Relaxed structures from a DFT study of N on O's site next to a vacancy of O in InGaZnO4 (P2/m)

They can include metastable forms and reference structures, such as a clean host or a free molecule. Learned potentials proposed many of the starting structures, and made any amorphous part.

A periodic cell (Ga24In24NO94Zn24, net moment 1 μB), relaxed in HSE06:
167
Lattice="-6.6269 -7.6318 8.5523 -6.6422 7.5823 -8.6074 -3.3892 -9.5682 -8.6349" pbc="T T T"
O -9.966 -1.936 -14.943
Ga -8.368 -2.919 -14.744
O -13.311 -5.825 -12.81
O -6.709 -5.777 -12.809
O -8.364 -2.925 -12.805
O -10.011 -0.061 -12.799
O -10.002 -5.784 -12.677
O -11.653 -2.919 -12.687
O -8.315 2.816 -12.662
In -11.678 -4.84 -11.686
In -8.365 -4.825 -11.679
In -10.014 -1.966 -11.686
In -6.694 -1.961 -11.697
In -8.342 0.896 -11.675
O -11.698 -6.762 -10.681
O -6.709 -3.872 -10.693
O -8.362 -1.026 -10.686
O -8.359 -6.728 -10.562
O -10.009 -3.872 -10.565
Zn -11.677 -6.746 -8.699
Zn -5.036 -6.718 -8.712
Zn -6.686 -3.86 -8.705
Zn -8.341 -1.003 -8.703
Ga -13.365 -9.626 -8.633
Ga -6.719 -9.594 -8.61
Ga -8.368 -6.742 -8.616
Ga -10.022 -3.877 -8.626
Ga -5.025 -1 -8.607
Ga -6.677 1.849 -8.601
O -13.41 -7.736 -8.472
O -6.751 -7.706 -8.441
O -8.406 -4.852 -8.424
O -10.056 -1.994 -8.42
O -6.71 3.728 -8.407
O -9.967 -7.673 -8.328
O -11.622 -4.8 -8.329
O -4.981 -4.779 -8.32
O -6.631 -1.921 -8.302
O -8.28 0.93 -8.3
O -13.402 -9.608 -6.493
O -6.726 -9.579 -6.463
O -15.03 -6.763 -6.491
O -8.386 -6.753 -6.476
O -10.041 -3.9 -6.466
O -3.404 -3.867 -6.451
O -11.689 -1.056 -6.475
O -5.041 -1.01 -6.455
O -9.949 -9.549 -6.364
O -11.603 -6.701 -6.384
O -4.965 -6.669 -6.35
O -13.255 -3.848 -6.368
O -6.69 1.833 -6.441
O -8.324 4.696 -6.435
O -6.606 -3.819 -6.345
O -8.258 -0.963 -6.333
O -9.9 1.888 -6.341
O -4.953 4.766 -6.315
Ga -8.32 -10.515 -6.165
Ga -9.987 -7.666 -6.159
Ga -11.645 -4.816 -6.177
Ga -4.994 -4.793 -6.151
Ga -6.642 -1.934 -6.162
Zn -11.687 -10.518 -6.141
Zn -5.033 -10.517 -6.067
Zn -13.332 -7.668 -6.097
Zn -6.674 -7.654 -6.056
Ga -3.355 -7.638 -6.138
Zn -8.326 -4.813 -6.097
Zn -9.98 -1.959 -6.097
Ga -8.293 0.919 -6.145
Zn -3.35 -1.942 -6.033
Zn -4.995 0.915 -6.022
Zn -6.645 3.762 -6.026
O -10.031 -13.362 -4.219
O -11.646 -10.548 -4.178
O -8.347 -10.489 -4.215
O -10.001 -7.659 -4.217
O -11.653 -4.829 -4.23
O -4.997 -4.803 -4.206
O -13.288 -1.973 -4.213
O -6.646 -1.935 -4.217
O -8.299 0.924 -4.194
O -13.286 -7.669 -4.116
O -6.656 -7.636 -4.072
O -8.308 -4.805 -4.11
O -9.968 -1.935 -4.109
O -11.562 0.894 -4.063
O -3.324 -1.922 -4.048
O -4.978 0.929 -4.037
In -8.354 -12.432 -3.183
In -11.668 -12.449 -3.137
In -9.999 -9.576 -3.118
In -6.684 -9.558 -3.075
In -11.645 -6.722 -3.085
In -8.328 -6.701 -3.066
In -5.017 -6.693 -3.055
In -13.297 -3.872 -3.096
In -9.992 -3.865 -3.149
In -6.646 -3.851 -3.139
In -11.623 -1.012 -3.067
In -8.307 -0.98 -3.147
In -3.345 -3.834 -3.047
In -4.994 -0.988 -3.038
In -1.679 -0.975 -3.038
In -9.952 1.859 -3.043
In -6.641 1.869 -3.034
In -3.327 1.876 -3.027
O -11.675 -14.364 -2.151
O -6.725 -11.49 -2.11
O -8.365 -8.617 -2.088
O -3.369 -5.752 -2.057
O -10.002 -5.744 -2.071
O -11.632 -2.938 -2.081
O -5.034 -2.909 -2.07
O -8.384 -14.324 -2.028
O -10.005 -11.493 -2.028
O -11.654 -8.646 -2.008
O -5.016 -8.6 -1.952
O -13.3 -5.779 -1.993
O -6.671 -5.714 -1.958
O -8.318 -2.885 -2.049
O -6.691 -0.068 -2.043
O -1.674 -2.874 -1.927
O -9.923 -0.072 -1.933
O -3.334 -0.028 -1.917
Ga -8.255 -2.917 -0.187
Ga -8.376 -14.338 -0.081
Ga -10.01 -11.49 -0.076
Zn -6.691 -11.469 -0.126
Zn -8.329 -8.604 -0.099
Zn -9.956 -5.737 -0.071
Zn -3.359 -5.723 -0.065
Zn -11.617 -2.911 -0.09
Zn -5.061 -2.918 -0.06
Zn -6.631 -0.053 -0.058
Ga -5.037 -8.595 -0.006
Ga -6.68 -5.683 0.01
Ga -1.687 -2.878 0.019
O -8.406 -12.463 0.141
O -10.049 -9.613 0.128
O -11.686 -6.748 0.13
O -5.081 -6.714 0.193
O -1.715 -0.995 0.215
O -9.961 -15.263 0.25
O -6.628 -9.537 0.276
O -8.258 -6.672 0.31
O -3.292 -3.783 0.32
O -8.37 -1.088 0.329
O -11.579 -0.972 0.283
O -4.921 -0.957 0.335
N -6.753 -3.815 0.436
O -9.843 -3.749 0.383
O -8.267 -8.596 2.243
O -9.919 -5.72 2.232
O -6.68 -5.857 2.292
Ga -6.648 -9.55 2.448
Zn -6.592 -3.862 2.433
Ga -9.949 -3.824 2.445
O -4.839 -2.809 2.39
Zn -8.331 -12.413 2.508
Ga -8.301 -6.711 2.452
Zn -4.96 -6.711 2.55
Ga -3.275 -3.81 2.48
O -8.345 -6.72 4.402
In -6.638 -5.737 5.434
O -6.658 -7.641 6.5
Zn -6.638 -7.627 8.484
